Relaxed structures from a DFT study of As on Ga's site at the Ga core of the 30° Shockley partial in GaAs (F-43m)

They can include metastable forms and reference structures, such as a clean host or a free molecule. Learned potentials proposed many of the starting structures, and made any amorphous part.

The defect in the dipole's cell (As289Ga287, charge +1, net moment 1 μB), relaxed in r2SCAN:
576
Lattice="21.4436 -19.6645 0.9696 20.3312 19.6645 -0.8532 0 0 16.0337" pbc="T T T"
As 12.495 9.41 -0.36
Ga 28.721 10.223 -0.283
As 17.193 6.134 -0.182
Ga 26.447 6.943 -0.2
As 19.487 9.396 -0.164
As 26.423 9.392 -0.206
Ga 14.83 10.216 -0.235
Ga 21.802 10.21 -0.157
As 14.857 12.677 -0.212
Ga 24.115 13.48 -0.151
As 21.906 2.852 -0.066
Ga 17.258 3.683 -0.115
Ga 24.206 3.676 -0.092
As 24.144 6.126 -0.147
Ga 19.512 6.944 -0.149
As 21.805 12.664 -0.125
Ga 17.19 13.486 -0.137
As 17.257 15.942 -0.056
As 24.14 15.934 -0.079
Ga 19.588 16.779 -0.026
As 12.97 -0.458 0.142
Ga 15.214 0.414 0.055
Ga 22.021 0.4 0.052
Ga 26.865 -2.858 0.241
Ga 12.989 -2.919 0.288
As 29.3 -6.927 0.404
As 31.661 -3.563 0.401
Ga 10.731 -6.307 0.47
Ga 31.628 -6.057 0.5
As 10.759 -3.899 0.476
As 8.393 -7.009 0.597
Ga 6.103 -2.9 0.719
Ga 34.041 -2.824 0.826
As 6.144 -0.426 0.858
Ga 3.908 0.445 0.963
As 41.236 -0.422 1.092
Ga 38.95 0.414 1.147
As 34.303 -0.385 1.166
As 4.223 2.887 1.2
Ga 6.584 3.689 1.265
As 6.638 6.147 1.369
Ga 34.51 3.697 1.495
As 34.512 6.151 1.532
Ga 8.983 6.931 1.558
Ga 11.329 10.253 1.618
As 11.428 2.809 1.683
As 32.14 3.016 1.742
As 13.689 6.132 1.722
Ga 29.9 6.995 1.679
As 29.891 9.433 1.697
As 9.585 -0.623 1.764
Ga 13.742 3.675 1.799
As 27.612 6.144 1.799
Ga 16.016 6.946 1.806
As 16.001 9.403 1.783
As 22.959 9.392 1.844
Ga 18.326 10.214 1.837
Ga 25.266 10.206 1.807
As 25.263 12.655 1.834
As 18.429 2.857 1.913
As 25.367 2.859 1.919
Ga 20.739 3.673 1.925
Ga 27.652 3.695 1.862
As 20.675 6.125 1.864
Ga 22.985 6.94 1.858
As 18.342 12.67 1.87
Ga 20.661 13.488 1.89
As 29.971 -0.362 2.032
Ga 25.509 0.409 2.019
As 20.714 15.944 1.97
Ga 23.03 16.776 1.954
As 16.277 -0.417 2.115
As 23.214 -0.421 2.054
Ga 11.767 0.395 2.075
Ga 18.573 0.408 2.073
As 18.739 -16.788 2.198
Ga 21.052 -15.954 2.169
As 21.112 -13.499 2.247
As 21.042 -3.688 2.193
Ga 16.409 -2.87 2.218
Ga 23.353 -2.872 2.197
Ga 16.493 -12.689 2.307
Ga 23.433 -12.679 2.259
As 16.496 -10.235 2.333
As 23.456 -10.221 2.289
Ga 18.808 -9.413 2.289
Ga 25.782 -9.406 2.334
As 18.787 -6.959 2.274
As 25.778 -6.944 2.31
Ga 21.1 -6.142 2.259
As 14.117 -3.707 2.307
As 28.07 -3.65 2.293
Ga 30.409 -2.821 2.347
Ga 14.157 -6.161 2.351
Ga 28.106 -6.121 2.381
Ga 9.559 -3.012 2.407
As 32.127 0.663 2.445
As 30.45 -10.256 2.486
Ga 11.876 -9.444 2.466
As 11.863 -7.002 2.495
As 32.795 -6.932 2.536
Ga 7.234 -6.201 2.615
As 7.253 -3.757 2.668
Ga 7.498 0.415 2.745
Ga 35.138 -6.154 2.753
As 35.193 -3.693 2.832
Ga 37.55 -2.893 2.925
As 2.84 -0.423 2.972
Ga 0.558 0.423 3.029
As 37.792 -0.438 3.131
Ga 35.517 0.376 3.199
As 7.798 2.829 3.258
As 35.629 2.852 3.462
Ga 10.171 3.587 3.609
As 10.164 6.073 3.595
Ga 33.381 6.984 3.558
As 31.043 6.278 3.694
Ga 12.493 6.932 3.7
As 12.495 9.407 3.65
Ga 28.734 10.224 3.722
As 14.926 2.854 3.847
Ga 31.021 3.872 3.759
As 17.188 6.126 3.827
Ga 26.453 6.957 3.81
As 19.489 9.395 3.844
As 26.428 9.404 3.801
Ga 14.827 10.219 3.775
As 14.849 12.683 3.801
As 21.909 2.854 3.94
As 28.794 2.886 3.874
Ga 17.251 3.672 3.897
Ga 24.205 3.677 3.919
As 24.152 6.128 3.861
Ga 19.509 6.94 3.861
Ga 21.805 10.212 3.852
As 21.818 12.668 3.882
Ga 17.182 13.488 3.876
Ga 24.131 13.489 3.856
As 24.185 15.947 3.926
Ga 22.054 0.404 4.049
As 17.238 15.945 3.962
Ga 19.567 16.775 3.987
As 19.763 -0.419 4.067
As 26.584 -0.425 4.083
Ga 15.057 0.41 4.089
Ga 28.838 0.425 4.058
As 22.189 -16.781 4.167
Ga 17.597 -15.96 4.221
Ga 24.518 -15.95 4.181
As 17.577 -3.693 4.218
As 24.529 -3.692 4.226
Ga 19.878 -2.871 4.188
As 12.734 -0.437 4.198
As 17.642 -13.505 4.295
As 24.586 -13.495 4.267
Ga 19.955 -12.681 4.26
Ga 26.918 -12.683 4.332
As 19.966 -10.226 4.29
Ga 15.35 -9.416 4.348
Ga 22.284 -9.41 4.289
As 15.328 -6.968 4.339
As 22.266 -6.956 4.272
Ga 17.631 -6.144 4.279
Ga 24.587 -6.146 4.299
Ga 12.942 -2.886 4.299
Ga 26.845 -2.869 4.265
As 13.05 -10.247 4.435
As 26.951 -10.221 4.353
As 29.297 -6.931 4.414
As 31.659 -3.59 4.421
Ga 29.285 -9.408 4.462
Ga 10.672 -6.144 4.487
Ga 31.629 -6.082 4.505
As 10.64 -3.665 4.499
As 8.385 -6.994 4.604
Ga 6.173 -2.902 4.72
Ga 34.033 -2.853 4.838
As 6.421 -0.438 4.816
Ga 4.096 0.418 4.934
Ga 32.184 0.69 5.043
As 41.156 -0.424 5.118
As 34.331 -0.415 5.208
Ga 38.871 0.417 5.186
As 4.253 2.875 5.198
Ga 6.6 3.679 5.258
As 6.648 6.14 5.365
Ga 34.53 3.767 5.485
As 34.536 6.201 5.544
Ga 8.988 6.93 5.559
Ga 11.329 10.254 5.627
As 11.387 2.785 5.714
As 32.226 3.025 5.672
As 13.677 6.114 5.736
Ga 29.89 7.017 5.729
As 29.887 9.449 5.721
Ga 13.723 3.651 5.817
As 27.604 6.155 5.814
Ga 16.008 6.936 5.815
As 15.998 9.395 5.788
Ga 18.325 10.208 5.844
Ga 25.266 10.201 5.818
As 25.258 12.649 5.849
As 18.435 2.856 5.919
As 25.352 2.86 5.937
Ga 20.742 3.673 5.934
Ga 27.633 3.707 5.865
As 20.678 6.124 5.872
Ga 22.987 6.939 5.865
As 22.958 9.389 5.852
As 18.345 12.665 5.873
Ga 20.665 13.488 5.893
Ga 23.038 16.783 5.946
As 30.181 -0.367 5.985
Ga 18.591 0.408 6.045
As 20.722 15.944 5.966
As 16.302 -0.422 6.062
As 23.174 -0.424 6.089
Ga 25.452 0.409 6.077
As 18.721 -16.786 6.214
Ga 21.039 -15.953 6.181
As 21.038 -3.688 6.208
Ga 16.411 -2.874 6.211
Ga 23.347 -2.874 6.212
As 21.103 -13.498 6.257
Ga 16.51 -12.662 6.316
Ga 23.424 -12.675 6.269
As 16.505 -10.216 6.346
As 23.45 -10.22 6.298
Ga 18.815 -9.404 6.301
Ga 25.777 -9.408 6.345
As 18.788 -6.953 6.288
As 25.773 -6.949 6.319
Ga 14.163 -6.164 6.345
Ga 21.099 -6.14 6.271
As 14.12 -3.711 6.285
As 28.066 -3.663 6.301
Ga 30.394 -2.812 6.344
Ga 11.629 0.384 6.272
Ga 11.877 -9.446 6.441
As 11.867 -7.006 6.435
Ga 28.101 -6.127 6.392
As 30.451 -10.257 6.492
As 32.791 -6.933 6.55
Ga 7.229 -6.214 6.634
Ga 9.527 -3.01 6.624
As 7.229 -3.775 6.713
Ga 35.131 -6.145 6.767
As 35.175 -3.681 6.863
Ga 37.529 -2.877 6.942
As 2.876 -0.415 6.908
Ga 7.358 0.435 6.944
Ga 0.586 0.423 6.981
As 37.686 -0.415 7.171
As 9.522 -0.617 7.254
Ga 35.389 0.453 7.294
As 7.762 2.855 7.286
As 35.602 2.905 7.478
Ga 10.15 3.605 7.631
As 10.155 6.084 7.606
Ga 33.372 7 7.572
Ga 31.061 3.75 7.721
As 31.065 6.194 7.692
Ga 12.489 6.934 7.709
As 12.495 9.409 7.658
Ga 28.719 10.228 7.738
As 17.194 6.133 7.834
Ga 26.445 6.948 7.827
As 26.422 9.396 7.814
Ga 14.829 10.216 7.779
As 14.856 12.679 7.801
As 14.947 2.852 7.854
As 28.797 2.894 7.859
Ga 17.258 3.682 7.902
Ga 24.201 3.677 7.936
As 24.143 6.127 7.874
Ga 19.513 6.943 7.869
As 19.488 9.395 7.852
Ga 21.804 10.209 7.86
As 21.808 12.663 7.891
Ga 17.189 13.489 7.876
Ga 24.117 13.48 7.865
As 24.142 15.933 7.936
Ga 28.962 0.453 7.964
As 21.902 2.852 7.955
As 17.255 15.945 7.955
Ga 19.587 16.78 7.986
As 19.717 -0.417 8.089
As 26.677 -0.411 8.054
Ga 15.216 0.414 8.073
Ga 22.014 0.401 8.077
As 22.197 -16.782 8.165
Ga 17.586 -15.954 8.238
Ga 24.526 -15.953 8.178
As 17.561 -3.686 8.23
As 24.536 -3.686 8.233
Ga 19.865 -2.868 8.199
As 12.972 -0.458 8.159
As 17.64 -13.499 8.307
As 24.589 -13.498 8.266
Ga 19.953 -12.68 8.272
Ga 26.923 -12.695 8.333
As 19.97 -10.225 8.3
Ga 22.286 -9.408 8.3
As 22.271 -6.954 8.281
Ga 17.62 -6.139 8.29
Ga 24.59 -6.141 8.307
Ga 12.99 -2.919 8.305
Ga 26.853 -2.861 8.268
As 13.029 -10.218 8.447
As 26.952 -10.23 8.359
Ga 15.34 -9.41 8.36
As 15.314 -6.959 8.352
As 29.293 -6.938 8.423
As 31.643 -3.589 8.424
Ga 29.284 -9.413 8.47
Ga 10.732 -6.307 8.487
Ga 31.622 -6.074 8.516
As 10.76 -3.898 8.492
As 8.393 -7.005 8.615
Ga 6.105 -2.901 8.735
Ga 34.004 -2.807 8.865
As 6.15 -0.427 8.871
Ga 3.914 0.445 8.973
As 41.22 -0.42 9.098
Ga 38.928 0.415 9.15
As 4.225 2.887 9.215
As 34.156 -0.361 9.263
Ga 6.585 3.689 9.281
As 6.638 6.146 9.385
Ga 34.49 3.755 9.521
As 34.528 6.193 9.552
Ga 8.983 6.93 9.575
Ga 11.329 10.254 9.636
As 11.428 2.809 9.7
As 32.192 2.997 9.709
As 13.688 6.132 9.74
Ga 29.901 7.003 9.706
As 29.891 9.439 9.718
As 9.586 -0.624 9.78
Ga 13.742 3.676 9.816
As 27.615 6.142 9.819
Ga 16.016 6.946 9.822
As 16.001 9.402 9.797
Ga 25.267 10.208 9.827
As 18.428 2.857 9.932
As 25.373 2.859 9.94
Ga 20.737 3.674 9.945
Ga 27.665 3.689 9.887
As 20.675 6.125 9.883
Ga 22.985 6.942 9.878
As 22.959 9.393 9.862
Ga 18.326 10.214 9.852
As 18.343 12.67 9.882
As 25.263 12.657 9.853
Ga 20.662 13.489 9.904
As 30.04 -0.407 9.991
Ga 25.506 0.407 10.048
As 20.716 15.944 9.981
Ga 23.032 16.776 9.968
As 16.277 -0.416 10.135
As 23.211 -0.42 10.077
Ga 11.768 0.395 10.092
Ga 18.573 0.409 10.094
As 18.733 -16.788 10.214
Ga 21.047 -15.955 10.184
As 21.042 -3.686 10.211
Ga 16.41 -2.868 10.236
Ga 23.352 -2.871 10.217
As 21.108 -13.501 10.264
Ga 16.502 -12.665 10.326
Ga 23.429 -12.683 10.276
As 23.451 -10.227 10.306
Ga 18.813 -9.404 10.307
As 18.79 -6.953 10.291
As 25.767 -6.957 10.327
Ga 21.101 -6.138 10.276
As 14.118 -3.705 10.324
As 28.05 -3.68 10.31
Ga 30.368 -2.825 10.349
As 16.504 -10.217 10.35
Ga 25.775 -9.415 10.351
Ga 14.158 -6.158 10.369
Ga 28.091 -6.138 10.4
Ga 9.56 -3.012 10.424
Ga 32.172 0.651 10.388
As 30.45 -10.257 10.503
Ga 11.877 -9.44 10.486
As 11.864 -6.999 10.513
As 32.794 -6.933 10.555
Ga 7.236 -6.201 10.636
As 7.254 -3.757 10.687
Ga 35.138 -6.152 10.764
As 35.197 -3.694 10.841
Ga 7.499 0.415 10.762
Ga 37.554 -2.889 10.938
As 2.846 -0.424 10.978
Ga 0.567 0.424 11.027
As 37.799 -0.435 11.139
Ga 35.518 0.37 11.22
As 7.798 2.829 11.275
As 35.623 2.857 11.467
Ga 10.171 3.588 11.626
As 10.164 6.074 11.612
Ga 33.38 6.992 11.578
Ga 31.08 3.848 11.722
As 31.052 6.26 11.707
Ga 12.492 6.933 11.718
As 12.494 9.409 11.668
Ga 28.736 10.221 11.745
As 17.187 6.127 11.844
Ga 26.456 6.957 11.825
As 26.429 9.404 11.82
Ga 14.828 10.217 11.789
As 14.852 12.679 11.811
As 14.925 2.854 11.865
As 28.838 2.865 11.871
Ga 17.249 3.673 11.915
Ga 24.209 3.676 11.935
As 24.154 6.128 11.879
Ga 19.507 6.942 11.878
As 19.488 9.396 11.86
Ga 21.804 10.214 11.869
As 21.816 12.67 11.898
Ga 17.185 13.486 11.889
Ga 24.13 13.491 11.874
As 24.183 15.949 11.943
Ga 28.911 0.387 12.015
As 21.911 2.855 11.958
As 17.246 15.941 11.971
Ga 19.574 16.775 11.998
As 19.767 -0.417 12.089
As 26.629 -0.421 12.089
Ga 15.056 0.41 12.107
Ga 22.06 0.405 12.073
As 22.19 -16.78 12.18
Ga 17.585 -15.959 12.237
Ga 24.518 -15.95 12.195
As 17.579 -3.69 12.237
As 24.531 -3.691 12.243
Ga 19.879 -2.869 12.207
As 12.733 -0.437 12.216
As 17.643 -13.502 12.31
As 24.587 -13.495 12.283
Ga 19.954 -12.681 12.277
Ga 26.919 -12.683 12.349
As 19.967 -10.225 12.307
Ga 22.284 -9.409 12.307
As 22.267 -6.955 12.29
Ga 17.633 -6.142 12.298
Ga 24.587 -6.145 12.315
Ga 12.942 -2.886 12.317
Ga 26.846 -2.867 12.278
As 26.952 -10.221 12.369
Ga 15.352 -9.411 12.367
As 15.33 -6.964 12.358
As 29.3 -6.932 12.429
As 31.663 -3.58 12.422
As 13.051 -10.24 12.456
Ga 29.286 -9.407 12.479
Ga 10.673 -6.144 12.506
Ga 31.63 -6.066 12.52
As 10.639 -3.665 12.517
As 8.386 -6.996 12.625
Ga 6.172 -2.901 12.738
Ga 34.052 -2.85 12.85
As 6.419 -0.437 12.832
Ga 4.094 0.419 12.949
Ga 32.274 0.641 12.873
As 41.189 -0.426 13.119
As 34.405 -0.437 13.247
Ga 38.916 0.418 13.173
As 4.252 2.876 13.214
Ga 6.6 3.679 13.275
As 6.649 6.141 13.382
Ga 34.522 3.755 13.494
As 34.539 6.192 13.557
Ga 8.988 6.932 13.576
Ga 11.328 10.261 13.645
As 11.385 2.786 13.731
As 32.241 2.962 13.66
Ga 29.903 6.993 13.74
As 29.892 9.431 13.741
Ga 13.722 3.651 13.834
Ga 27.652 3.696 13.842
As 13.676 6.115 13.753
As 27.611 6.146 13.824
Ga 16.007 6.937 13.832
As 15.997 9.396 13.805
Ga 25.265 10.202 13.834
As 18.434 2.857 13.936
As 25.367 2.858 13.946
Ga 20.742 3.674 13.949
As 20.677 6.125 13.888
Ga 22.987 6.94 13.879
As 22.957 9.39 13.869
Ga 18.323 10.209 13.861
As 25.256 12.65 13.866
As 18.343 12.666 13.89
Ga 20.663 13.489 13.91
As 30.26 -0.35 13.977
As 20.72 15.945 13.984
Ga 23.036 16.783 13.964
As 16.301 -0.422 14.08
As 23.201 -0.421 14.106
Ga 18.591 0.408 14.063
Ga 25.491 0.406 14.079
As 18.726 -16.785 14.223
Ga 21.041 -15.951 14.195
As 21.042 -3.686 14.227
Ga 16.411 -2.874 14.229
Ga 23.352 -2.872 14.228
As 21.106 -13.497 14.274
Ga 16.51 -12.664 14.33
Ga 23.426 -12.673 14.286
As 23.453 -10.218 14.315
Ga 18.815 -9.403 14.318
As 18.79 -6.952 14.306
As 25.778 -6.945 14.334
Ga 21.102 -6.139 14.289
As 14.12 -3.712 14.303
As 28.079 -3.658 14.311
Ga 30.404 -2.786 14.343
Ga 11.626 0.384 14.289
As 16.506 -10.217 14.363
Ga 25.779 -9.405 14.361
Ga 14.162 -6.165 14.363
Ga 28.106 -6.121 14.404
As 30.452 -10.254 14.509
Ga 11.877 -9.449 14.46
As 11.866 -7.008 14.455
As 32.792 -6.924 14.566
Ga 9.525 -3.01 14.641
Ga 7.228 -6.213 14.652
As 7.227 -3.774 14.731
Ga 35.138 -6.156 14.78
As 35.196 -3.699 14.865
As 2.878 -0.415 14.927
Ga 37.548 -2.886 14.955
Ga 0.59 0.424 14.999
Ga 7.354 0.436 14.962
As 37.793 -0.431 15.17
As 9.518 -0.616 15.272
Ga 35.522 0.422 15.253
As 7.76 2.855 15.303
As 35.619 2.88 15.474
Ga 10.149 3.605 15.648
As 10.155 6.085 15.623
Ga 33.376 6.986 15.581
Ga 31.064 3.701 15.673
As 31.078 6.158 15.716
Ga 12.488 6.935 15.726
Ga 29.005 0.475 15.913
As 14.947 2.852 15.871
As 28.789 2.903 15.865
As 19.722 -0.417 16.103
As 26.718 -0.408 16.074
As 22.198 -16.78 16.181
Ga 24.527 -15.952 16.195
As 17.561 -3.688 16.247
Ga 19.865 -2.868 16.215
Ga 17.592 -15.956 16.252
As 17.644 -13.502 16.321
As 24.591 -13.496 16.283
Ga 19.956 -12.679 16.289
As 19.972 -10.224 16.317
Ga 22.289 -9.406 16.317
As 22.276 -6.951 16.298
Ga 17.619 -6.142 16.307
Ga 24.596 -6.137 16.323
As 24.546 -3.681 16.25
Ga 26.925 -12.691 16.351
As 26.955 -10.225 16.376
Ga 15.339 -9.416 16.376
As 15.313 -6.964 16.369
As 13.029 -10.23 16.465
Ga 29.287 -9.406 16.487
